Relaxed structures from a DFT study of a Si dangling bond (backed by three Si) near the interface of ZrO2/SiO2 on Si(001)

They can include metastable forms and reference structures, such as a clean host or a free molecule. Learned potentials proposed many of the starting structures, and made any amorphous part.

A periodic cell (H3O130Si122Zr33, charge +1), relaxed in HSE06:
288
Lattice="10.8885 0 0 0 10.8885 0 1.0815 -0.3679 38.1182" pbc="T T T"
O 2.849 2.731 0.197
Si 4.029 3.851 0.301
O 8.309 8.124 0.257
Si 9.457 9.271 0.287
Si 1.588 1.731 0.433
Si 1.999 7.054 0.385
Si 4.095 9.397 0.448
Si 7.192 6.979 0.517
Si 7.505 1.803 0.587
Si 9.17 3.58 0.64
Si 2.816 0.059 1.642
Si 0.236 8.148 1.561
Si 8.476 0.024 1.733
Si 5.667 2.783 1.674
Si 3.021 5.466 1.73
Si 8.295 5.39 1.822
Si 5.622 8.2 1.768
Si 0.093 2.762 1.872
Si 4.262 1.385 2.996
Si 9.775 6.8 3.014
Si 1.517 9.535 3.018
Si 1.552 4.164 3.082
Si 4.327 6.807 3.146
Si 7.024 9.583 3.066
Si 9.771 1.299 3.213
Si 6.912 4.109 3.179
Si 5.618 0.038 4.403
Si 2.917 2.747 4.391
Si 2.897 8.194 4.403
Si 8.392 8.173 4.383
Si 8.337 2.714 4.456
Si 0.203 5.494 4.454
Si 0.243 10.84 4.511
Si 5.629 5.472 4.553
Si 1.593 1.379 5.799
Si 6.964 1.381 5.803
Si 4.233 4.089 5.821
Si 9.721 4.098 5.789
Si 7.044 6.844 5.817
Si 1.549 6.853 5.801
Si 4.273 9.549 5.774
Si 9.717 9.506 5.812
Si 8.342 0.008 7.124
Si 11.09 2.734 7.143
Si 5.647 8.197 7.149
Si 2.94 0.024 7.167
Si 5.622 2.751 7.167
Si 2.89 5.478 7.151
Si 8.378 5.459 7.176
Si 11.07 8.167 7.183
Si 4.297 1.384 8.536
Si 9.699 1.369 8.481
Si 1.544 4.119 8.507
Si 6.99 4.109 8.529
Si 4.279 6.816 8.501
Si 1.558 9.536 8.505
Si 7.01 9.554 8.514
Si 9.723 6.808 8.559
Si 11.04 -0.014 9.824
Si 2.94 2.789 9.848
Si 5.681 0.032 9.88
Si 8.341 2.719 9.868
Si 11.077 5.442 9.905
Si 5.632 5.484 9.899
Si 2.927 8.175 9.864
Si 8.345 8.194 9.899
Si 1.507 1.412 11.072
Si 9.648 4.111 11.227
Si 1.567 6.816 11.234
Si 4.302 9.564 11.191
Si 7.016 1.368 11.293
Si 4.305 4.111 11.279
Si 6.968 6.867 11.279
Si 9.708 9.539 11.265
Si 2.893 0.09 12.382
Si 11.031 2.673 12.463
Si 2.944 5.496 12.614
Si 8.303 5.474 12.622
Si 11.084 8.161 12.589
Si 8.354 -0.015 12.681
Si 5.683 2.75 12.659
Si 5.587 8.255 12.72
Si 1.548 4.006 13.74
Si 1.646 9.584 13.752
Si 4.273 1.304 13.872
Si 9.793 1.314 13.961
Si 9.751 6.778 13.96
Si 7.014 4.102 14.076
Si 4.237 6.848 14.089
Si 7.163 9.482 14.207
Si 5.053 10.191 14.79
Si 2.627 2.476 15.116
Si 10.955 5.141 15.106
Si 0.555 0.15 15.197
Si 8.725 2.937 15.24
Si 3.211 8.665 15.218
Si 5.857 5.737 15.372
Si 8.295 7.781 15.527
O 1.568 1.354 15.62
O 9.84 4.063 15.685
O 7.043 6.782 15.77
H 0.835 5.781 16.194
O 3.057 3.281 16.448
O 8.181 2.169 16.568
O 11.205 10.223 16.594
O 2.519 8.684 16.712
O 5.131 5.406 16.781
O 8.936 8.055 17.003
Si 1.298 9.365 17.585
O 6.498 3.552 17.918
Si 2.597 3.362 18.009
O 10.068 5.903 18.043
Si 7.876 2.713 18.071
O 1.085 3.977 18.116
Si 5.334 4.638 18.189
O 11.26 8.226 18.243
Si 9.821 7.487 18.265
O 9.245 3.473 18.521
O 2.662 1.883 18.619
O 3.843 4.185 18.661
Si 10.522 4.485 18.71
O 1.977 10.263 18.731
O 7.463 1.519 19.044
O 5.952 5.553 19.362
Si 2.068 0.751 19.596
O 9.051 7.751 19.68
O 0.566 1.241 19.969
O 6.65 10.104 20.053
Si 7.534 0.561 20.339
O 10.732 4.721 20.276
O 9.126 0.262 20.515
O 2.949 0.58 20.926
Si 6.389 5.202 20.89
Si 10.39 1.025 21.146
O 7.835 4.552 21.148
Si 9.217 8.003 21.287
Zr 5.982 8.826 21.395
O 5.294 4.17 21.523
O 6.375 6.674 21.578
O 10.397 8.955 21.646
O 7.078 1.22 21.729
O 3.265 5.766 21.768
Zr 9.727 4.47 21.909
O 4.14 8.239 21.945
O 10.035 2.415 21.959
O 9.333 6.597 22.133
O 7.872 8.588 22.083
O 2.874 3.156 22.246
Si 3.908 4.377 22.293
O 1.556 7.685 22.261
O 11.036 0.281 22.432
Si 3.028 7.193 22.475
O 5.378 10.298 22.677
Zr 3.159 1.04 22.855
O 11.292 4.805 23.238
Zr 0.699 9.229 23.217
Zr 7.591 6.655 23.417
O 2.59 9.965 23.374
Zr 6.59 0.872 23.635
O 4.894 1.953 23.688
O 1.61 1.822 23.818
O 3.866 4.605 23.943
O 6.48 5.042 23.942
O 8.865 4.888 24.02
Zr 10.44 1.548 24.067
O 8.421 2.013 24.103
O 3.361 7.223 24.14
O 5.893 7.64 24.132
Zr 1.862 3.836 24.262
Zr 4.439 9.221 24.251
Zr 10.433 6.035 24.84
O 11.47 7.842 24.782
O 8.734 7.458 24.879
O 10.649 10.629 24.857
O 6.239 10.174 24.999
Zr 7.518 3.637 25.149
Zr 5.042 5.95 25.104
O 3.719 0.326 25.189
O 11.013 3.082 25.36
O 6.588 1.701 25.638
O 1.388 5.491 25.561
Zr 4.547 2.209 25.839
O 2.722 3.027 25.998
O 5.599 4.03 26.054
Zr 2.148 7.322 26.144
O 3.716 8.773 26.148
O 6.708 6.287 26.452
O 3.763 6.04 26.638
O 8.61 9.777 26.638
O 9.792 6.013 26.713
Zr 6.816 -0.226 26.883
Zr 8.311 7.597 26.894
Zr 10.528 10.432 26.925
O 1.481 0.794 27.006
O 7.999 3.764 27.045
O 1.292 9.138 27.014
Zr 3.034 10.476 27.044
O 9.942 1.474 27.171
Zr 0.947 2.737 27.27
O 4.721 0.898 27.468
O 6.505 8.841 27.706
Zr 6.511 4.926 28.023
O 9.989 7.954 28.14
O 1.903 6.878 28.193
O 7.272 1.15 28.315
O 10.4 3.937 28.335
Zr 8.899 2.501 28.549
O 2.263 3.768 28.456
O 4.926 3.675 28.593
Zr 3.369 5.476 28.642
O 8.039 6.195 28.676
Zr 9.97 5.886 28.887
O 5.216 6.4 28.989
O 2.805 9.694 29.022
O 10.632 10.347 29.022
Zr 0.844 8.53 29.132
Zr 5.613 1.89 29.357
O 0.895 1.89 29.532
Zr 5.79 8.336 29.55
O 7.308 3.471 29.565
O 5.414 10.501 29.81
O 3.736 1.52 30.043
O 11.056 6.971 30.267
O 9.248 1.865 30.44
Zr 2.347 2.972 30.365
O 2.878 5.113 30.523
O 7.394 8.232 30.557
Zr 3.618 10.371 30.68
Zr 10.891 0.494 30.756
O 9.56 4.644 30.939
O 0.934 9.378 31.046
O 4.447 8.497 31.077
O 5.858 2.502 31.424
Zr 7.928 3.257 31.574
O 1.955 0.882 31.78
O 1.074 3.699 31.858
Si 7.72 8.431 32.125
O 3.532 3.41 32.228
Si 10.596 4.511 32.159
O 7.086 4.944 32.276
Zr 11.171 7.902 32.326
O 2.433 7.23 32.44
O 9.184 7.883 32.386
O 9.886 0.097 32.46
O 7.465 9.974 32.508
Zr 2.534 5.201 32.641
Si 4.839 2.611 32.691
O 7.838 1.73 32.82
O 11.247 5.842 32.785
O 3.208 9.861 32.879
O 6.533 7.604 32.951
Si 8.419 0.262 33.112
O 4.255 1.14 33.072
Si 2.747 0.497 33.165
O 4.756 5.968 33.163
Zr 4.081 7.982 33.158
O 9.805 3.617 33.292
Si 6.4 5.959 33.293
O 5.434 3.314 34.04
O 11.194 8.722 34.137
O 1.928 0.801 34.491
O 2.432 5.234 34.603
O 8.274 0.084 34.736
O 7.206 5.85 34.708
Si 10.005 3.452 34.94
O 3.422 7.638 35.014
O 11.524 2.894 35.306
O 3.496 2.531 35.543
O 8.815 2.514 35.464
O 9.642 4.915 35.516
O 9.268 7.467 35.46
Si 1.965 1.952 35.638
Si 5.119 2.792 35.563
Si 2.448 6.477 35.632
Si 10.758 8.145 35.568
Si 7.828 1.256 35.75
O 6.217 1.581 35.714
Si 8.493 6.064 35.68
O 11.837 7.006 35.945
O 5.435 3.787 36.823
O 10.797 9.223 36.817
O 1.878 1.251 37.102
O 2.878 5.904 37.096
O 7.861 6.01 37.178
O 8.157 0.799 37.258
H 10.738 3.639 37.433
H 5.828 9.604 37.36
O 4.09 7.901 38.102

A periodic cell (H3O130Si122Zr33, net moment 1 μB), relaxed in HSE06:
288
Lattice="10.8885 0 0 0 10.8885 0 1.0815 -0.3679 38.1182" pbc="T T T"
O 2.86 2.715 0.177
O 8.324 8.105 0.238
Si 4.037 3.839 0.305
Si 9.466 9.259 0.292
Si 1.6 1.718 0.436
Si 2.007 7.044 0.391
Si 7.204 6.967 0.52
Si 4.106 9.382 0.453
Si 7.511 1.79 0.594
Si 9.178 3.565 0.644
Si 2.828 0.045 1.646
Si 0.246 8.137 1.567
Si 8.483 0.009 1.737
Si 5.674 2.771 1.679
Si 3.029 5.452 1.733
Si 8.306 5.378 1.825
Si 5.635 8.185 1.771
Si 0.106 2.749 1.873
Si 4.272 1.371 3.004
Si 9.786 6.786 3.021
Si 1.529 9.522 3.025
Si 1.562 4.149 3.088
Si 4.341 6.791 3.149
Si 7.035 9.565 3.072
Si 9.784 1.284 3.215
Si 6.924 4.095 3.183
Si 5.63 0.019 4.407
Si 2.928 2.733 4.399
Si 2.913 8.18 4.407
Si 8.405 8.158 4.392
Si 8.35 2.698 4.459
Si 0.215 5.48 4.46
Si 0.255 10.827 4.518
Si 5.642 5.458 4.559
Si 1.606 1.365 5.81
Si 6.981 1.356 5.803
Si 4.249 4.074 5.828
Si 9.733 4.083 5.795
Si 1.567 6.837 5.804
Si 7.057 6.829 5.826
Si 4.285 9.534 5.784
Si 9.733 9.49 5.821
Si 8.359 -0.01 7.136
Si 2.951 0.011 7.18
Si 0.213 2.721 7.152
Si 5.636 2.721 7.161
Si 8.393 5.442 7.184
Si 2.908 5.466 7.159
Si 0.205 8.151 7.186
Si 5.661 8.184 7.159
Si 4.312 1.372 8.548
Si 9.714 1.355 8.496
Si 1.559 4.108 8.514
Si 6.998 4.076 8.519
Si 4.293 6.805 8.516
Si 1.571 9.522 8.521
Si 7.024 9.54 8.527
Si 9.742 6.8 8.56
Si 11.054 -0.027 9.846
Si 5.691 0.018 9.894
Si 8.348 2.703 9.874
Si 2.951 2.777 9.859
Si 5.647 5.44 9.881
Si 11.098 5.437 9.908
Si 2.953 8.178 9.884
Si 8.362 8.169 9.9
Si 1.553 1.375 11.094
Si 9.681 4.082 11.221
Si 1.585 6.816 11.242
Si 6.983 6.81 11.247
Si 4.354 9.534 11.232
Si 7.026 1.355 11.309
Si 4.314 4.101 11.293
Si 9.705 9.53 11.283
Si 2.961 0.085 12.428
Si 11.057 2.652 12.457
Si 2.966 5.511 12.629
Si 8.336 5.459 12.599
Si 11.104 8.168 12.597
Si 8.335 -0.041 12.714
Si 5.678 2.73 12.677
Si 5.676 8.18 12.668
Si 1.53 4.037 13.733
Si 1.659 9.603 13.764
Si 4.28 1.318 13.95
Si 9.781 1.323 13.955
Si 9.73 6.811 13.956
Si 7.012 4.119 14.054
Si 4.256 6.907 14.082
Si 7.024 9.475 14.176
Si 2.622 2.518 15.097
Si 10.932 5.175 15.089
Si 0.557 0.182 15.184
Si 8.72 2.964 15.22
Si 3.266 8.76 15.231
Si 5.074 10.36 15.164
Si 5.857 5.761 15.351
Si 8.25 7.843 15.499
O 1.567 1.387 15.617
O 9.836 4.081 15.689
O 7.062 6.769 15.788
H 0.823 5.796 16.181
O 3.034 3.327 16.443
O 8.173 2.202 16.558
O 11.207 10.254 16.589
O 2.496 8.664 16.706
O 5.138 5.4 16.767
O 8.914 8.095 16.989
Si 1.295 9.374 17.559
Si 2.581 3.393 17.994
O 6.476 3.544 17.96
O 10.046 5.938 18.044
Si 7.87 2.728 18.057
O 1.069 4.007 18.126
Si 5.319 4.648 18.175
Si 9.797 7.526 18.238
O 11.234 8.264 18.25
O 9.227 3.502 18.528
O 2.645 1.916 18.617
O 3.827 4.21 18.664
Si 10.503 4.517 18.692
O 1.975 10.273 18.718
O 7.494 1.519 19.035
O 5.935 5.569 19.357
Si 2.056 0.764 19.564
O 9.034 7.776 19.675
O 11.441 1.245 19.956
O 6.645 10.117 20.052
Si 7.532 0.574 20.33
O 10.71 4.746 20.269
O 9.116 0.257 20.547
O 2.933 0.598 20.908
Si 6.371 5.208 20.876
Si 10.39 1.029 21.14
O 7.817 4.563 21.157
Si 9.201 8.01 21.277
Zr 5.975 8.826 21.369
O 5.281 4.174 21.518
O 6.352 6.675 21.579
O 7.06 1.241 21.716
O 10.372 8.962 21.671
O 3.255 5.777 21.767
Zr 9.716 4.477 21.889
O 10.034 2.419 21.959
O 4.136 8.25 21.975
O 9.32 6.604 22.129
O 7.851 8.587 22.079
O 2.854 3.169 22.24
Si 3.894 4.385 22.284
O 1.548 7.696 22.261
O 11.055 0.293 22.424
Si 3.017 7.199 22.479
O 5.384 10.294 22.664
Zr 3.137 1.047 22.826
O 11.28 4.81 23.236
Zr 0.691 9.239 23.216
Zr 7.577 6.651 23.405
O 2.587 9.977 23.371
Zr 6.579 0.878 23.614
O 4.875 1.948 23.675
O 1.606 1.831 23.82
O 3.857 4.606 23.937
O 6.467 5.038 23.943
O 8.853 4.893 24.021
Zr 10.434 1.558 24.053
O 8.414 2.016 24.098
O 3.346 7.221 24.145
O 5.883 7.632 24.145
Zr 4.437 9.221 24.236
Zr 1.852 3.843 24.255
Zr 10.422 6.042 24.829
O 11.46 7.85 24.782
O 8.72 7.459 24.873
O 10.641 10.638 24.85
O 6.234 10.176 24.988
Zr 7.511 3.639 25.144
Zr 5.033 5.948 25.104
O 3.715 0.324 25.199
O 11.003 3.084 25.358
O 6.576 1.703 25.625
O 1.376 5.496 25.557
Zr 4.535 2.206 25.825
O 2.713 3.033 25.995
O 5.59 4.029 26.058
Zr 2.14 7.325 26.139
O 3.709 8.773 26.141
O 6.7 6.287 26.455
O 3.753 6.039 26.638
O 8.606 9.779 26.632
O 9.783 6.017 26.707
Zr 6.812 -0.221 26.868
Zr 8.304 7.596 26.886
Zr 10.525 10.435 26.918
O 1.477 0.795 27.005
O 7.992 3.763 27.043
O 1.287 9.141 27.012
Zr 3.033 10.475 27.039
O 9.939 1.475 27.17
Zr 0.943 2.738 27.262
O 4.717 0.905 27.467
O 6.497 8.849 27.699
Zr 6.505 4.925 28.022
O 9.982 7.956 28.136
O 1.896 6.88 28.191
O 7.267 1.153 28.306
O 10.395 3.939 28.33
Zr 8.895 2.503 28.545
O 2.256 3.771 28.453
O 4.919 3.682 28.602
Zr 3.363 5.48 28.64
O 8.034 6.195 28.675
Zr 9.965 5.889 28.88
O 5.21 6.406 28.986
O 2.802 9.693 29.022
O 10.628 10.348 29.018
Zr 0.838 8.53 29.129
Zr 5.608 1.89 29.352
O 0.891 1.891 29.532
Zr 5.786 8.34 29.544
O 7.305 3.47 29.563
O 5.412 10.505 29.81
O 3.731 1.52 30.038
O 11.05 6.97 30.262
O 9.243 1.862 30.435
Zr 2.346 2.973 30.361
O 2.873 5.114 30.521
O 7.391 8.234 30.552
Zr 3.616 10.371 30.679
Zr 10.888 0.494 30.752
O 9.559 4.639 30.937
O 0.927 9.376 31.044
O 4.447 8.499 31.074
O 5.856 2.5 31.42
Zr 7.926 3.254 31.571
O 1.952 0.878 31.776
O 1.074 3.696 31.856
Si 7.718 8.429 32.12
O 3.532 3.409 32.224
Si 10.594 4.507 32.157
O 7.085 4.943 32.272
Zr 11.17 7.9 32.327
O 2.431 7.227 32.436
O 9.183 7.881 32.379
O 9.884 0.097 32.456
O 7.465 9.972 32.504
Zr 2.533 5.198 32.642
Si 4.838 2.608 32.689
O 7.835 1.726 32.814
O 11.246 5.839 32.78
O 6.533 7.603 32.947
O 3.204 9.857 32.876
Si 8.418 0.26 33.111
O 4.253 1.135 33.062
Si 2.744 0.494 33.163
O 4.757 5.966 33.159
Zr 4.08 7.979 33.157
O 9.805 3.611 33.289
Si 6.401 5.956 33.292
O 5.435 3.307 34.037
O 11.189 8.72 34.134
O 1.927 0.796 34.488
O 2.437 5.232 34.6
O 8.275 0.081 34.733
O 7.209 5.847 34.704
Si 10.008 3.446 34.941
O 3.422 7.634 35.009
O 11.527 2.888 35.3
O 3.498 2.526 35.532
O 8.816 2.509 35.456
O 9.645 4.911 35.508
O 9.268 7.462 35.451
Si 1.968 1.945 35.641
Si 5.121 2.787 35.565
Si 2.45 6.473 35.634
Si 10.757 8.141 35.569
O 6.22 1.574 35.706
Si 8.495 6.059 35.682
Si 7.831 1.25 35.754
O 11.836 6.997 35.931
O 5.441 3.78 36.821
O 10.804 9.215 36.816
O 1.886 1.24 37.099
O 2.879 5.901 37.094
O 7.865 6.001 37.176
O 8.163 0.793 37.257
H 10.735 3.617 37.431
H 5.836 9.588 37.363
O 4.103 7.885 38.096

A periodic cell (H3O130Si122Zr33, charge -1), relaxed in HSE06:
288
Lattice="10.8885 0 0 0 10.8885 0 1.0815 -0.3679 38.1182" pbc="T T T"
O 2.86 2.708 0.162
O 8.324 8.097 0.222
Si 4.036 3.833 0.309
Si 9.465 9.253 0.295
Si 1.601 1.712 0.439
Si 2.006 7.04 0.397
Si 7.204 6.962 0.524
Si 4.104 9.375 0.458
Si 7.509 1.784 0.601
Si 9.176 3.558 0.649
Si 2.827 0.039 1.65
Si 0.245 8.133 1.572
Si 8.481 0.001 1.741
Si 5.672 2.764 1.684
Si 3.027 5.446 1.736
Si 8.305 5.373 1.827
Si 5.635 8.179 1.774
Si 0.106 2.743 1.875
Si 4.27 1.365 3.01
Si 9.785 6.781 3.027
Si 1.528 9.518 3.031
Si 1.561 4.143 3.094
Si 7.034 9.557 3.079
Si 9.785 1.278 3.218
Si 6.924 4.09 3.187
Si 4.341 6.784 3.153
Si 5.628 0.012 4.412
Si 2.927 2.728 4.407
Si 2.913 8.174 4.412
Si 8.405 8.152 4.401
Si 8.35 2.692 4.464
Si 0.215 5.474 4.466
Si 0.255 10.823 4.524
Si 5.643 5.452 4.565
Si 6.98 1.349 5.808
Si 1.605 1.36 5.819
Si 4.25 4.068 5.836
Si 9.732 4.077 5.802
Si 1.568 6.832 5.809
Si 7.057 6.823 5.836
Si 4.284 9.527 5.793
Si 9.734 9.485 5.829
Si 8.358 -0.015 7.144
Si 2.951 0.005 7.19
Si 0.211 2.716 7.163
Si 5.636 2.713 7.168
Si 8.393 5.436 7.194
Si 2.91 5.463 7.166
Si 0.208 8.147 7.194
Si 5.661 8.178 7.17
Si 9.712 1.349 8.507
Si 1.562 4.105 8.521
Si 6.997 4.066 8.527
Si 4.294 6.798 8.529
Si 1.57 9.518 8.533
Si 7.025 9.536 8.538
Si 4.314 1.366 8.558
Si 9.744 6.798 8.568
Si 5.692 0.012 9.907
Si 11.05 -0.033 9.86
Si 8.342 2.693 9.887
Si 2.952 2.775 9.868
Si 5.648 5.426 9.892
Si 11.103 5.438 9.915
Si 2.959 8.179 9.896
Si 8.365 8.164 9.911
Si 1.561 1.364 11.101
Si 9.685 4.077 11.22
Si 7.023 1.347 11.33
Si 4.316 4.088 11.312
Si 1.591 6.817 11.252
Si 6.978 6.807 11.251
Si 4.357 9.53 11.251
Si 9.7 9.529 11.304
Si 2.982 0.101 12.445
Si 11.063 2.649 12.453
Si 2.982 5.521 12.639
Si 8.341 5.459 12.594
Si 11.12 8.179 12.61
Si 8.307 -0.066 12.743
Si 5.651 2.693 12.708
Si 5.696 8.186 12.68
Si 1.544 4.032 13.726
Si 1.697 9.602 13.774
Si 9.778 1.316 13.944
Si 4.324 1.225 14.021
Si 7.007 4.115 14.037
Si 9.726 6.825 13.953
Si 4.253 6.947 14.09
Si 6.926 9.521 14.225
Si 2.656 2.498 15.069
Si 10.936 5.179 15.07
Si 0.569 0.188 15.166
Si 8.726 2.972 15.198
Si 5.861 5.773 15.324
Si 3.366 8.863 15.251
Si 8.224 7.879 15.474
O 1.56 1.406 15.61
Si 5.163 10.478 15.552
O 9.842 4.086 15.682
O 7.076 6.76 15.78
H 0.823 5.796 16.169
O 3.039 3.333 16.422
O 8.183 2.22 16.549
O 11.208 10.271 16.581
O 2.496 8.669 16.69
O 5.157 5.389 16.751
O 8.902 8.104 16.979
Si 1.302 9.376 17.528
Si 7.882 2.733 18.043
Si 2.588 3.399 17.963
O 6.485 3.542 17.995
O 10.045 5.949 18.046
O 1.077 4.019 18.121
Si 5.322 4.647 18.157
Si 9.795 7.542 18.211
O 11.232 8.277 18.239
O 9.235 3.509 18.533
O 2.641 1.928 18.606
O 3.83 4.212 18.653
Si 10.51 4.527 18.67
O 1.962 10.271 18.716
O 7.536 1.52 19.032
O 5.924 5.576 19.351
Si 2.051 0.769 19.532
O 9.044 7.785 19.672
O 11.438 1.257 19.945
O 6.659 10.123 20.054
Si 7.543 0.582 20.322
O 10.714 4.749 20.259
O 9.119 0.25 20.581
O 2.924 0.609 20.89
Si 6.361 5.204 20.861
Si 10.402 1.033 21.133
O 7.811 4.572 21.165
Si 9.2 8.009 21.268
Zr 5.977 8.819 21.336
O 5.275 4.169 21.513
O 6.335 6.667 21.579
O 7.054 1.256 21.704
O 10.353 8.969 21.701
O 3.253 5.782 21.764
Zr 9.719 4.482 21.862
O 10.04 2.419 21.964
O 4.14 8.255 21.998
O 9.324 6.603 22.127
O 7.839 8.571 22.067
O 2.838 3.179 22.232
Si 3.889 4.386 22.274
O 1.548 7.704 22.259
O 11.09 0.304 22.415
Si 3.015 7.202 22.479
O 5.407 10.278 22.65
Zr 3.116 1.053 22.793
O 11.275 4.814 23.231
Zr 0.694 9.247 23.215
Zr 7.57 6.639 23.387
O 2.595 9.986 23.368
Zr 6.574 0.879 23.591
O 4.86 1.933 23.658
O 1.607 1.841 23.826
O 3.856 4.601 23.931
O 6.462 5.028 23.943
Zr 10.435 1.566 24.039
O 8.848 4.892 24.022
O 8.413 2.013 24.095
O 3.339 7.215 24.146
Zr 1.848 3.85 24.248
O 5.881 7.619 24.154
Zr 4.443 9.216 24.218
Zr 10.416 6.047 24.814
O 11.457 7.856 24.781
O 10.639 10.645 24.843
O 8.71 7.457 24.864
O 6.231 10.176 24.979
Zr 7.511 3.636 25.138
Zr 5.029 5.943 25.102
O 3.714 0.322 25.212
O 10.998 3.085 25.355
O 6.567 1.704 25.61
O 1.368 5.499 25.552
Zr 4.527 2.201 25.807
O 2.71 3.039 25.994
O 5.588 4.026 26.063
Zr 2.137 7.327 26.132
O 3.707 8.771 26.133
O 6.695 6.288 26.458
O 3.747 6.036 26.637
O 8.606 9.78 26.624
O 9.778 6.021 26.698
Zr 6.812 -0.217 26.853
Zr 8.302 7.595 26.873
Zr 10.525 10.437 26.908
O 1.477 0.796 27.005
O 7.989 3.762 27.041
O 1.287 9.143 27.01
Zr 3.036 10.474 27.034
O 9.938 1.475 27.169
Zr 0.942 2.739 27.253
O 4.716 0.915 27.467
O 6.491 8.859 27.694
Zr 6.502 4.924 28.018
O 9.981 7.957 28.129
O 1.892 6.881 28.188
O 7.265 1.155 28.297
O 10.393 3.941 28.324
Zr 8.893 2.504 28.54
O 2.251 3.774 28.451
O 4.914 3.692 28.612
Zr 3.361 5.481 28.637
O 8.033 6.193 28.672
Zr 9.965 5.891 28.869
O 5.206 6.413 28.984
O 2.803 9.689 29.023
O 10.626 10.349 29.013
Zr 0.835 8.531 29.125
Zr 5.604 1.891 29.344
O 0.888 1.893 29.532
Zr 5.783 8.345 29.538
O 7.302 3.468 29.559
O 5.411 10.511 29.811
O 3.727 1.522 30.034
O 11.045 6.971 30.256
O 9.24 1.86 30.43
Zr 2.344 2.976 30.357
O 2.869 5.116 30.519
O 7.387 8.236 30.547
Zr 10.885 0.494 30.747
Zr 3.614 10.374 30.678
O 9.557 4.635 30.936
O 0.921 9.376 31.041
O 4.448 8.503 31.072
O 5.853 2.499 31.417
Zr 7.923 3.253 31.567
O 1.949 0.875 31.773
O 1.072 3.694 31.854
Si 7.716 8.429 32.115
O 3.53 3.409 32.22
Si 10.592 4.504 32.156
O 7.082 4.942 32.268
Zr 11.168 7.9 32.326
O 2.429 7.227 32.432
O 9.18 7.88 32.371
O 9.882 0.097 32.453
O 7.464 9.971 32.501
Zr 2.53 5.197 32.64
Si 4.836 2.608 32.687
O 7.833 1.724 32.808
O 11.243 5.838 32.776
O 6.533 7.602 32.943
O 3.2 9.856 32.874
Si 8.416 0.26 33.11
O 4.25 1.133 33.054
Si 2.74 0.493 33.161
O 4.756 5.966 33.155
Zr 4.077 7.978 33.156
O 9.804 3.609 33.288
Si 6.401 5.955 33.29
O 5.433 3.305 34.035
O 11.183 8.72 34.13
O 1.924 0.795 34.485
O 2.439 5.233 34.596
O 8.273 0.08 34.73
O 7.208 5.846 34.7
Si 10.007 3.444 34.942
O 3.42 7.633 35.004
O 11.527 2.885 35.294
O 8.812 2.506 35.449
O 9.265 7.46 35.442
O 3.496 2.523 35.522
O 9.643 4.91 35.503
Si 1.968 1.941 35.643
Si 5.12 2.785 35.567
Si 2.449 6.471 35.636
Si 10.753 8.141 35.569
O 6.218 1.57 35.699
Si 8.493 6.058 35.684
Si 7.829 1.248 35.756
O 11.832 6.993 35.917
O 5.44 3.777 36.819
O 10.804 9.211 36.814
O 1.887 1.235 37.096
O 2.875 5.901 37.093
O 7.862 5.998 37.174
O 8.163 0.792 37.255
H 10.724 3.602 37.428
H 5.832 9.581 37.365
O 4.103 7.879 38.091
